Relaxed structures from a DFT study of these cases:
- HfCl4 adsorbed on a full inhibitor layer of N,N-dimethylaniline (bound by PhNMe2 → C8H10N* + ½ H2; 1.9 per nm²) on bare Ru(0001)
- the reaction HfCl4 → HfCl3* + Cl* at a full inhibitor layer of N,N-dimethylaniline (bound by PhNMe2 → C8H10N* + ½ H2; 1.9 per nm²) on bare Ru(0001)
- HfCl4 adsorbed on a full inhibitor layer of N,N-dimethylaniline (bound by PhNMe2 → C8H10N* + ½ H2; 1.9 per nm²), less one molecule per cell, on bare Ru(0001)
- the reaction HfCl4 → HfCl3* + Cl* at a full inhibitor layer of N,N-dimethylaniline (bound by PhNMe2 → C8H10N* + ½ H2; 1.9 per nm²), less one molecule per cell, on bare Ru(0001)

They can include metastable forms and reference structures, such as a clean host or a free molecule. Learned potentials proposed many of the starting structures, and made any amorphous part.

A slab (C24Cl4H30HfN3Ru100), relaxed in r2SCAN+rVV10 with the first 50 atoms held:
162
Lattice="13.485 0 0 -6.7425 11.6784 0 0 0 27.5" pbc="T T F"
Ru 0 1.557 6
Ru 2.697 1.557 6
Ru 5.394 1.557 6
Ru 8.091 1.557 6
Ru 10.788 1.557 6
Ru -1.349 3.893 6
Ru 1.348 3.893 6
Ru 4.045 3.893 6
Ru 6.742 3.893 6
Ru 9.439 3.893 6
Ru -2.697 6.229 6
Ru 0 6.229 6
Ru 2.697 6.229 6
Ru 5.394 6.229 6
Ru 8.091 6.229 6
Ru -4.046 8.564 6
Ru -1.349 8.564 6
Ru 1.348 8.564 6
Ru 4.045 8.564 6
Ru 6.742 8.564 6
Ru -5.394 10.9 6
Ru -2.697 10.9 6
Ru 0 10.9 6
Ru 2.697 10.9 6
Ru 5.394 10.9 6
Ru 1.348 0.779 8.126
Ru 4.045 0.779 8.126
Ru 6.742 0.779 8.126
Ru 9.439 0.779 8.126
Ru 12.136 0.779 8.126
Ru 0 3.114 8.126
Ru 2.697 3.114 8.126
Ru 5.394 3.114 8.126
Ru 8.091 3.114 8.126
Ru 10.788 3.114 8.126
Ru -1.349 5.45 8.126
Ru 1.348 5.45 8.126
Ru 4.045 5.45 8.126
Ru 6.742 5.45 8.126
Ru 9.439 5.45 8.126
Ru -2.697 7.786 8.126
Ru 0 7.786 8.126
Ru 2.697 7.786 8.126
Ru 5.394 7.786 8.126
Ru 8.091 7.786 8.126
Ru -4.046 10.121 8.126
Ru -1.349 10.121 8.126
Ru 1.348 10.121 8.126
Ru 4.045 10.121 8.126
Ru 6.742 10.121 8.126
Ru 8.095 1.536 10.231
Ru -0.005 1.557 10.224
Ru 2.707 1.572 10.235
Ru 5.405 1.567 10.238
Ru 10.788 1.557 10.245
Ru 1.339 3.903 10.244
Ru 6.744 3.904 10.246
Ru 9.436 3.873 10.221
Ru -2.67 6.244 10.231
Ru 2.695 6.226 10.247
Ru 5.403 6.231 10.219
Ru 8.068 6.235 10.232
Ru -1.337 8.568 10.241
Ru 4.05 8.56 10.242
Ru -0.002 10.896 10.245
Ru -1.359 3.889 10.255
Ru 4.046 3.887 10.262
Ru 0.012 6.235 10.267
Ru 6.748 8.549 10.282
Ru -4.041 8.564 10.252
Ru 1.344 8.571 10.253
Ru -5.386 10.897 10.257
Ru -2.701 10.892 10.261
Ru 2.699 10.885 10.266
Ru 5.4 10.9 10.254
Ru 1.321 0.78 12.29
Ru 4.092 0.776 12.316
Ru 6.73 0.784 12.264
Ru 9.44 0.777 12.277
Ru 12.109 0.793 12.285
Ru 5.403 3.129 12.28
Ru 10.743 3.111 12.344
Ru 1.362 5.445 12.288
Ru 9.485 5.443 12.26
Ru -1.355 5.476 12.276
Ru 4.104 5.455 12.269
Ru -2.718 7.795 12.331
Ru 2.722 7.751 12.301
Ru -1.324 10.141 12.274
Ru 4.108 10.132 12.319
Ru 6.78 10.112 12.28
Ru 8.065 3.047 12.351
Ru -0.048 3.126 12.37
Ru 2.725 3.185 12.382
Ru 6.743 5.425 12.355
Ru 0.014 7.749 12.444
Ru 5.403 7.811 12.363
Ru 8.137 7.774 12.373
Ru -4.026 10.184 12.357
Ru 1.321 10.174 12.414
C 8.86 5.712 14.334
N 3.576 0.562 14.449
C 1.122 1.012 14.428
C 2.477 1.467 14.382
C 0.059 2.01 14.413
C 10.098 3.487 14.416
C 1.738 3.82 14.431
C 10.071 4.949 14.365
C 7.551 5.056 14.377
C -3.253 7.71 14.386
C 2.527 7.758 14.435
C 5.241 8.562 14.36
C 2.839 9.158 14.395
C -3.506 10.808 14.354
C 2.792 2.868 14.498
C 8.786 2.851 14.476
C 0.348 3.406 14.477
C 7.583 3.602 14.473
N 8.866 7.159 14.481
C 1.125 7.364 14.482
N 4.192 9.609 14.451
C 0.433 9.737 14.51
C 1.798 10.156 14.503
C 0.089 8.335 14.622
H -2.588 10.297 14.646
H -0.921 1.678 14.749
H -2.49 5.434 14.656
H 6.167 9.059 14.664
H 8.738 1.826 14.832
H 6.676 3.117 14.822
H 1.991 4.817 14.775
H 0.905 6.361 14.819
H -3.3 8.688 14.841
H 0.907 0.042 14.857
H 3.743 3.182 14.901
H -0.375 4.083 14.913
H 3.246 7.078 14.874
H -0.925 8.045 14.882
H -0.299 10.457 14.851
H 2.039 11.134 14.891
H 6.768 5.538 14.96
H -2.576 7.118 15.014
H 10.868 3.059 15.06
H 5.055 7.757 15.084
H -4.274 10.539 15.095
H 5.527 10.952 15.297
H 3.868 11.524 15.309
H 5.357 0.147 15.45
H 4.983 1.855 15.361
C 4.551 0.87 15.508
C 4.494 10.646 15.452
C 8.204 7.614 15.718
H 8.197 8.703 15.72
H 7.179 7.26 15.767
H 4.077 0.804 16.494
H 4.369 10.247 16.464
H 8.763 7.256 16.591
Cl -0.788 5.787 16.869
Cl -1.77 9.596 17.286
Hf -0.149 7.943 17.513
Cl 2.073 8.631 17.531
Cl -0.365 7.61 19.789

A slab (C24H30N3Ru100), relaxed in r2SCAN+rVV10 with the first 50 atoms held:
157
Lattice="13.485 0 0 -6.7425 11.6784 0 0 0 25" pbc="T T F"
Ru 0 1.557 6
Ru 2.697 1.557 6
Ru 5.394 1.557 6
Ru 8.091 1.557 6
Ru 10.788 1.557 6
Ru -1.349 3.893 6
Ru 1.348 3.893 6
Ru 4.045 3.893 6
Ru 6.742 3.893 6
Ru 9.439 3.893 6
Ru -2.697 6.229 6
Ru 0 6.229 6
Ru 2.697 6.229 6
Ru 5.394 6.229 6
Ru 8.091 6.229 6
Ru -4.046 8.564 6
Ru -1.349 8.564 6
Ru 1.348 8.564 6
Ru 4.045 8.564 6
Ru 6.742 8.564 6
Ru -5.394 10.9 6
Ru -2.697 10.9 6
Ru 0 10.9 6
Ru 2.697 10.9 6
Ru 5.394 10.9 6
Ru 1.348 0.779 8.126
Ru 4.045 0.779 8.126
Ru 6.742 0.779 8.126
Ru 9.439 0.779 8.126
Ru 12.136 0.779 8.126
Ru 0 3.114 8.126
Ru 2.697 3.114 8.126
Ru 5.394 3.114 8.126
Ru 8.091 3.114 8.126
Ru 10.788 3.114 8.126
Ru -1.349 5.45 8.126
Ru 1.348 5.45 8.126
Ru 4.045 5.45 8.126
Ru 6.742 5.45 8.126
Ru 9.439 5.45 8.126
Ru -2.697 7.786 8.126
Ru 0 7.786 8.126
Ru 2.697 7.786 8.126
Ru 5.394 7.786 8.126
Ru 8.091 7.786 8.126
Ru -4.046 10.121 8.126
Ru -1.349 10.121 8.126
Ru 1.348 10.121 8.126
Ru 4.045 10.121 8.126
Ru 6.742 10.121 8.126
Ru 8.094 1.537 10.23
Ru -0.004 1.558 10.226
Ru 2.707 1.573 10.237
Ru 5.404 1.567 10.239
Ru 10.789 1.557 10.245
Ru 1.338 3.901 10.246
Ru 6.744 3.904 10.245
Ru 9.435 3.873 10.222
Ru -2.671 6.244 10.232
Ru 2.695 6.228 10.249
Ru 5.403 6.231 10.22
Ru 8.069 6.235 10.233
Ru -1.339 8.569 10.237
Ru 1.345 8.57 10.249
Ru 4.05 8.559 10.244
Ru -0.003 10.897 10.242
Ru -1.359 3.886 10.256
Ru 4.046 3.888 10.262
Ru 0.012 6.23 10.254
Ru 6.748 8.55 10.283
Ru -4.041 8.565 10.253
Ru -5.386 10.897 10.258
Ru -2.702 10.894 10.263
Ru 2.703 10.887 10.263
Ru 5.4 10.9 10.255
Ru 1.319 0.781 12.296
Ru 4.094 0.776 12.323
Ru 6.729 0.785 12.262
Ru 9.441 0.776 12.276
Ru 12.109 0.792 12.285
Ru 5.402 3.129 12.28
Ru 10.742 3.109 12.345
Ru 1.359 5.448 12.286
Ru 9.486 5.442 12.263
Ru -1.353 5.478 12.271
Ru 4.104 5.455 12.269
Ru -2.717 7.796 12.332
Ru 2.716 7.753 12.307
Ru -1.324 10.14 12.272
Ru 4.106 10.13 12.321
Ru 6.778 10.115 12.281
Ru 8.065 3.046 12.351
Ru -0.052 3.129 12.385
Ru 2.726 3.185 12.381
Ru 6.743 5.424 12.355
Ru 0.012 7.753 12.42
Ru 5.4 7.809 12.364
Ru 8.136 7.775 12.374
Ru -4.028 10.184 12.359
Ru 1.325 10.173 12.399
C 8.86 5.707 14.335
C 1.103 1.033 14.434
C 2.463 1.471 14.384
C 0.049 2.045 14.426
C 10.09 3.477 14.418
C 1.751 3.837 14.43
C 10.068 4.939 14.369
C 7.546 5.056 14.378
C -3.246 7.7 14.39
C 5.21 8.529 14.369
C 2.808 9.137 14.412
C -3.537 10.802 14.364
N 3.556 0.554 14.462
C 8.776 2.845 14.474
C 2.794 2.87 14.496
C 0.355 3.439 14.488
C 7.575 3.6 14.47
N 8.872 7.153 14.484
C 1.063 7.373 14.488
C 2.474 7.745 14.459
C 0.037 8.35 14.537
N 4.166 9.582 14.457
C 0.407 9.745 14.472
C 1.776 10.146 14.498
H -2.489 5.421 14.658
H 6.135 9.018 14.684
H -2.624 10.285 14.666
H -0.93 1.72 14.767
H 8.724 1.819 14.828
H 6.665 3.117 14.814
H 2.016 4.836 14.761
H -3.288 8.677 14.848
H -0.322 10.471 14.808
H 0.877 0.067 14.866
H 3.753 3.174 14.886
H -0.358 4.126 14.934
H 0.82 6.39 14.872
H 3.188 7.046 14.876
H 2.023 11.129 14.872
H 6.768 5.536 14.969
H -2.562 7.105 15.007
H -0.916 8.098 14.98
H 10.857 3.043 15.062
H 5.011 7.719 15.084
H -4.317 10.542 15.096
H 5.504 10.911 15.323
H 3.849 11.494 15.324
H 5.317 0.119 15.491
H 4.935 1.828 15.453
C 4.467 10.61 15.466
C 4.504 0.836 15.553
C 8.2 7.613 15.713
H 8.196 8.702 15.711
H 7.173 7.263 15.751
H 4.003 0.738 16.524
H 4.332 10.205 16.476
H 8.747 7.253 16.594

A slab (C24Cl4H30HfN3Ru100), relaxed in r2SCAN+rVV10 with the first 50 atoms held:
162
Lattice="13.485 0 0 -6.7425 11.6784 0 0 0 27.5" pbc="T T F"
Ru 0 1.557 6
Ru 2.697 1.557 6
Ru 5.394 1.557 6
Ru 8.091 1.557 6
Ru 10.788 1.557 6
Ru -1.349 3.893 6
Ru 1.348 3.893 6
Ru 4.045 3.893 6
Ru 6.742 3.893 6
Ru 9.439 3.893 6
Ru -2.697 6.229 6
Ru 0 6.229 6
Ru 2.697 6.229 6
Ru 5.394 6.229 6
Ru 8.091 6.229 6
Ru -4.046 8.564 6
Ru -1.349 8.564 6
Ru 1.348 8.564 6
Ru 4.045 8.564 6
Ru 6.742 8.564 6
Ru -5.394 10.9 6
Ru -2.697 10.9 6
Ru 0 10.9 6
Ru 2.697 10.9 6
Ru 5.394 10.9 6
Ru 1.348 0.779 8.126
Ru 4.045 0.779 8.126
Ru 6.742 0.779 8.126
Ru 9.439 0.779 8.126
Ru 12.136 0.779 8.126
Ru 0 3.114 8.126
Ru 2.697 3.114 8.126
Ru 5.394 3.114 8.126
Ru 8.091 3.114 8.126
Ru 10.788 3.114 8.126
Ru -1.349 5.45 8.126
Ru 1.348 5.45 8.126
Ru 4.045 5.45 8.126
Ru 6.742 5.45 8.126
Ru 9.439 5.45 8.126
Ru -2.697 7.786 8.126
Ru 0 7.786 8.126
Ru 2.697 7.786 8.126
Ru 5.394 7.786 8.126
Ru 8.091 7.786 8.126
Ru -4.046 10.121 8.126
Ru -1.349 10.121 8.126
Ru 1.348 10.121 8.126
Ru 4.045 10.121 8.126
Ru 6.742 10.121 8.126
Ru 8.09 1.537 10.228
Ru 2.709 1.558 10.244
Ru 5.402 1.562 10.217
Ru 10.783 1.57 10.209
Ru -1.363 3.869 10.25
Ru 6.738 3.894 10.237
Ru 9.443 3.875 10.23
Ru -2.676 6.234 10.238
Ru 2.697 6.231 10.25
Ru 5.397 6.238 10.248
Ru 8.071 6.231 10.239
Ru -1.351 8.565 10.224
Ru 4.045 8.555 10.246
Ru -0.015 10.904 10.226
Ru 0.007 1.547 10.256
Ru 1.358 3.882 10.265
Ru 4.046 3.883 10.275
Ru 0.016 6.242 10.254
Ru -4.049 8.553 10.258
Ru 1.346 8.563 10.251
Ru 6.747 8.557 10.278
Ru -5.406 10.903 10.259
Ru -2.69 10.905 10.254
Ru 2.722 10.882 10.256
Ru 5.403 10.885 10.273
Ru 4.027 0.727 12.336
Ru 1.366 0.791 12.333
Ru 6.693 0.769 12.26
Ru 9.441 0.776 12.266
Ru 12.087 0.81 12.31
Ru 8.071 3.042 12.331
Ru -0.018 3.111 12.318
Ru 2.745 3.105 12.335
Ru 5.386 3.088 12.283
Ru -1.318 5.447 12.275
Ru 1.363 5.418 12.284
Ru 4.08 5.433 12.286
Ru 6.755 5.404 12.327
Ru 9.488 5.442 12.281
Ru -2.749 7.776 12.323
Ru 5.343 7.763 12.336
Ru -4.019 10.119 12.261
Ru -1.33 10.116 12.275
Ru 4.061 10.117 12.315
Ru 1.365 10.176 12.342
Ru 10.744 3.091 12.383
Ru -0.033 7.813 12.368
Ru 2.645 7.793 12.39
Ru 8.099 7.755 12.357
Ru 6.744 10.11 12.369
C 2.958 0.199 14.094
H 1.857 0.647 14.132
H -4.013 10.792 14.24
Cl 0.033 4.574 14.262
C 8.82 5.75 14.343
H 2.39 2.804 14.387
C 10.008 3.52 14.44
C 7.499 3.665 14.448
C 10.01 4.975 14.412
C 7.497 5.118 14.37
C 4.874 7.626 14.402
C -3.295 7.781 14.378
C 2.684 8.71 14.425
C -0.196 9.019 14.427
C 2.061 10.03 14.419
C 0.649 10.188 14.443
C 8.691 2.895 14.474
C 1.836 7.562 14.495
C 0.384 7.719 14.499
N 8.857 7.178 14.593
Hf 12.62 0.46 14.745
H -2.561 5.457 14.728
H 4.468 6.638 14.676
H -3.383 8.807 14.738
H 8.632 1.874 14.84
H 6.579 3.19 14.776
H -1.225 9.132 14.752
H 2.678 10.848 14.765
H 0.224 11.132 14.775
H 3.09 5.07 14.873
H 6.709 5.616 14.933
H 5.846 7.706 14.895
N 4.037 8.703 14.912
Cl 6.969 10.022 14.902
C 3.319 2.969 14.96
H 2.222 6.665 14.961
H -0.201 6.93 14.951
H -2.532 7.295 15.007
H 10.772 3.068 15.069
N 3.567 0.581 15.334
C 3.633 4.266 15.354
C 3.926 1.876 15.615
C 8.413 7.43 15.985
Cl 0.481 1.808 16.149
H 7.374 7.141 16.13
H -3.486 10.362 16.117
Cl 10.736 0.574 16.19
H 8.517 8.485 16.215
H -1.794 10.888 16.191
C 4.564 4.524 16.349
C -2.837 11.218 16.284
C 4.056 8.772 16.38
C 4.88 2.146 16.615
H 4.79 5.542 16.641
H 9.046 6.848 16.666
H 5.076 8.955 16.721
H 3.424 9.589 16.724
H 3.694 7.831 16.82
C 5.186 3.448 16.975
H 5.39 1.331 17.108
H -3.002 11.573 17.302
H 5.928 3.621 17.745

A slab (C24Cl4H30HfN3Ru100), relaxed in r2SCAN+rVV10 with the first 50 atoms held:
162
Lattice="13.485 0 0 -6.7425 11.6784 0 0 0 27.5" pbc="T T F"
Ru 0 1.557 6
Ru 2.697 1.557 6
Ru 5.394 1.557 6
Ru 8.091 1.557 6
Ru 10.788 1.557 6
Ru -1.349 3.893 6
Ru 1.348 3.893 6
Ru 4.045 3.893 6
Ru 6.742 3.893 6
Ru 9.439 3.893 6
Ru -2.697 6.229 6
Ru 0 6.229 6
Ru 2.697 6.229 6
Ru 5.394 6.229 6
Ru 8.091 6.229 6
Ru -4.046 8.564 6
Ru -1.349 8.564 6
Ru 1.348 8.564 6
Ru 4.045 8.564 6
Ru 6.742 8.564 6
Ru -5.394 10.9 6
Ru -2.697 10.9 6
Ru 0 10.9 6
Ru 2.697 10.9 6
Ru 5.394 10.9 6
Ru 1.348 0.779 8.126
Ru 4.045 0.779 8.126
Ru 6.742 0.779 8.126
Ru 9.439 0.779 8.126
Ru 12.136 0.779 8.126
Ru 0 3.114 8.126
Ru 2.697 3.114 8.126
Ru 5.394 3.114 8.126
Ru 8.091 3.114 8.126
Ru 10.788 3.114 8.126
Ru -1.349 5.45 8.126
Ru 1.348 5.45 8.126
Ru 4.045 5.45 8.126
Ru 6.742 5.45 8.126
Ru 9.439 5.45 8.126
Ru -2.697 7.786 8.126
Ru 0 7.786 8.126
Ru 2.697 7.786 8.126
Ru 5.394 7.786 8.126
Ru 8.091 7.786 8.126
Ru -4.046 10.121 8.126
Ru -1.349 10.121 8.126
Ru 1.348 10.121 8.126
Ru 4.045 10.121 8.126
Ru 6.742 10.121 8.126
Ru 0.007 1.542 10.243
Ru 8.087 1.533 10.229
Ru 2.706 1.554 10.244
Ru 5.397 1.563 10.227
Ru 10.784 1.567 10.205
Ru -1.367 3.873 10.242
Ru 6.734 3.896 10.239
Ru 9.441 3.876 10.219
Ru -2.676 6.238 10.236
Ru 5.398 6.238 10.249
Ru 8.07 6.235 10.24
Ru -1.347 8.568 10.237
Ru 1.341 8.568 10.225
Ru 4.051 8.561 10.247
Ru -0.015 10.903 10.243
Ru 1.358 3.884 10.257
Ru 4.044 3.885 10.274
Ru 0.018 6.238 10.257
Ru 2.695 6.219 10.259
Ru -4.049 8.558 10.263
Ru 6.75 8.561 10.267
Ru -5.402 10.907 10.269
Ru -2.694 10.914 10.264
Ru 2.715 10.882 10.256
Ru 5.403 10.886 10.271
Ru 1.333 0.801 12.3
Ru 6.707 0.771 12.268
Ru 9.437 0.778 12.266
Ru 12.099 0.804 12.311
Ru 8.073 3.043 12.315
Ru -0.006 3.1 12.312
Ru 2.709 3.09 12.294
Ru 5.363 3.081 12.291
Ru -1.321 5.445 12.273
Ru 1.363 5.391 12.3
Ru 4.09 5.446 12.347
Ru 6.784 5.389 12.329
Ru 9.488 5.436 12.268
Ru 5.357 7.728 12.337
Ru -2.745 7.775 12.323
Ru -0.03 7.802 12.341
Ru 2.671 7.795 12.32
Ru -4.019 10.142 12.29
Ru -1.345 10.122 12.287
Ru 4.042 10.138 12.306
Ru 4.029 0.744 12.383
Ru 10.751 3.095 12.357
Ru 8.102 7.748 12.363
Ru 6.734 10.115 12.384
Ru 1.373 10.169 12.354
H 4.269 5.895 14.182
C 4.756 6.994 14.224
C 3.468 0.066 14.345
Cl -0.02 4.543 14.27
C 8.859 5.691 14.339
H -3.695 10.705 14.339
C 7.625 3.546 14.438
C 10.13 3.507 14.43
C 7.564 5.002 14.353
C 10.074 4.962 14.406
C 1.606 7.345 14.437
C -3.321 7.765 14.366
C 2.699 8.266 14.413
C -0.028 9.2 14.411
C 2.392 9.691 14.389
C 8.844 2.83 14.455
C 0.234 7.793 14.476
C 1.044 10.155 14.488
N 8.844 7.126 14.56
Hf 12.721 0.439 14.734
H 2.601 0.663 14.668
H -2.513 5.48 14.71
H -3.458 8.789 14.706
H -1.022 9.556 14.68
H 3.183 10.355 14.727
H 8.827 1.799 14.799
H 6.729 3.038 14.771
H 1.82 6.339 14.778
H 5.649 6.777 14.812
H -0.505 7.134 14.913
Cl 6.663 9.844 14.899
H 0.827 11.148 14.869
H 3.38 2.505 14.962
H 10.918 3.079 15.045
H 6.777 5.436 14.967
H -2.561 7.315 15.025
N 3.949 7.877 14.981
N 4.498 0.045 15.384
C 4.245 2.496 15.613
C 4.918 1.298 15.886
C 8.349 7.409 15.927
Cl 0.706 1.76 16.027
H 4.068 4.581 16.031
H 7.302 7.133 16.035
H 8.454 8.469 16.136
H -2.645 9.777 16.099
Cl 10.822 0.487 16.163
C 4.631 3.678 16.239
C 3.943 7.727 16.429
C -2.587 10.797 16.476
H 8.95 6.838 16.646
C 6.027 1.346 16.746
H 3.412 6.823 16.766
H 4.972 7.685 16.791
H 6.591 0.44 16.938
H 3.462 8.6 16.877
H -3.556 11.061 16.926
C 5.697 3.705 17.126
H -1.825 10.823 17.251
C 6.406 2.528 17.361
H 5.983 4.627 17.618
H 7.267 2.532 18.02

A slab (C24Cl4H30HfN3Ru100), relaxed in r2SCAN+rVV10 with the first 50 atoms held:
162
Lattice="13.485 0 0 -6.7425 11.6784 0 0 0 27.5" pbc="T T F"
Ru 0 1.557 6
Ru 2.697 1.557 6
Ru 5.394 1.557 6
Ru 8.091 1.557 6
Ru 10.788 1.557 6
Ru -1.349 3.893 6
Ru 1.348 3.893 6
Ru 4.045 3.893 6
Ru 6.742 3.893 6
Ru 9.439 3.893 6
Ru -2.697 6.229 6
Ru 0 6.229 6
Ru 2.697 6.229 6
Ru 5.394 6.229 6
Ru 8.091 6.229 6
Ru -4.046 8.564 6
Ru -1.349 8.564 6
Ru 1.348 8.564 6
Ru 4.045 8.564 6
Ru 6.742 8.564 6
Ru -5.394 10.9 6
Ru -2.697 10.9 6
Ru 0 10.9 6
Ru 2.697 10.9 6
Ru 5.394 10.9 6
Ru 1.348 0.779 8.126
Ru 4.045 0.779 8.126
Ru 6.742 0.779 8.126
Ru 9.439 0.779 8.126
Ru 12.136 0.779 8.126
Ru 0 3.114 8.126
Ru 2.697 3.114 8.126
Ru 5.394 3.114 8.126
Ru 8.091 3.114 8.126
Ru 10.788 3.114 8.126
Ru -1.349 5.45 8.126
Ru 1.348 5.45 8.126
Ru 4.045 5.45 8.126
Ru 6.742 5.45 8.126
Ru 9.439 5.45 8.126
Ru -2.697 7.786 8.126
Ru 0 7.786 8.126
Ru 2.697 7.786 8.126
Ru 5.394 7.786 8.126
Ru 8.091 7.786 8.126
Ru -4.046 10.121 8.126
Ru -1.349 10.121 8.126
Ru 1.348 10.121 8.126
Ru 4.045 10.121 8.126
Ru 6.742 10.121 8.126
Ru 0.011 1.563 10.226
Ru 2.709 1.573 10.24
Ru 10.793 1.571 10.232
Ru 1.332 3.905 10.248
Ru 6.747 3.88 10.23
Ru 9.434 3.885 10.221
Ru -2.698 6.23 10.242
Ru 0.003 6.234 10.238
Ru 2.688 6.227 10.245
Ru 8.073 6.237 10.242
Ru -4.044 8.56 10.244
Ru -1.341 8.571 10.228
Ru 4.047 8.565 10.239
Ru 0.003 10.9 10.242
Ru 2.692 10.874 10.24
Ru 5.393 10.891 10.241
Ru 5.395 1.568 10.261
Ru 8.078 1.552 10.252
Ru -1.351 3.889 10.257
Ru 4.054 3.886 10.262
Ru 5.389 6.242 10.267
Ru 1.35 8.568 10.267
Ru 6.761 8.553 10.276
Ru -5.392 10.9 10.26
Ru -2.704 10.895 10.261
Ru 12.161 0.805 12.241
Ru 1.333 0.774 12.301
Ru 4.085 0.76 12.331
Ru 6.736 0.761 12.278
Ru 9.445 0.763 12.275
Ru 5.409 3.122 12.292
Ru 10.778 3.11 12.264
Ru -1.36 5.445 12.262
Ru 9.461 5.412 12.313
Ru 1.347 5.463 12.28
Ru 4.051 5.463 12.265
Ru -2.722 7.747 12.308
Ru 5.413 7.801 12.315
Ru -1.336 10.132 12.268
Ru 6.75 10.1 12.3
Ru -4.026 10.163 12.328
Ru 4.039 10.235 12.299
Ru 8.104 3.043 12.401
Ru -0.057 3.128 12.4
Ru 2.724 3.185 12.382
Ru 6.673 5.446 12.366
Ru 2.711 7.75 12.393
Ru -0.035 7.774 12.418
Ru 8.148 7.803 12.358
Ru 1.32 10.122 12.456
H 3.742 8.376 14.019
H 10.02 0.756 14.063
C 3.755 11.384 14.133
C -3.592 10.703 14.346
C 1.044 0.953 14.441
C 2.412 1.367 14.379
C 0.01 1.986 14.441
C 8.884 3.465 14.445
C 6.57 4.377 14.438
C 9.43 4.82 14.435
C 7.088 5.699 14.442
C 8.522 5.913 14.367
C -3.141 7.526 14.37
N 3.508 0.452 14.46
C 2.762 2.766 14.483
C 7.471 3.24 14.475
C 0.338 3.371 14.514
C 1.733 3.744 14.463
C 1.971 7.192 14.458
C 0.524 7.25 14.521
C 2.718 8.418 14.525
C -0.138 8.512 14.514
C 2.027 9.72 14.477
C 0.613 9.761 14.533
N 8.916 7.27 14.602
Cl 5.984 9.107 14.605
H 4.701 11.632 14.633
H -2.699 10.175 14.686
H -0.967 1.692 14.811
H 5.558 4.246 14.814
H 1.992 4.718 14.847
H 2.482 6.322 14.844
H 6.477 6.493 14.846
H 7.094 2.316 14.897
H 9.528 2.694 14.854
H 3.714 3.042 14.91
H 10.411 4.962 14.871
H -0.006 6.393 14.921
H -2.52 6.775 14.881
H -2.945 8.471 14.863
H -1.133 8.549 14.927
H -5.957 11.665 14.855
H -0.362 4.059 14.973
H -4.413 10.448 15.027
H 0.128 10.615 14.984
N 2.892 10.702 15.147
H 8.306 0.648 15.31
H 4.879 1.706 15.496
H -1.472 11.672 15.462
C 4.456 0.707 15.56
C 8.928 0.028 15.964
C 8.539 7.712 15.967
H -4.827 8.789 16.043
H 7.511 7.458 16.204
Hf 3.993 9.028 16.387
H 3.961 0.569 16.528
H 9.676 0.652 16.453
H 9.207 7.222 16.686
H 1.575 11.222 16.723
Cl 4.782 6.833 16.84
Cl 5.253 10.715 17.483
Cl 2.12 8.862 17.792
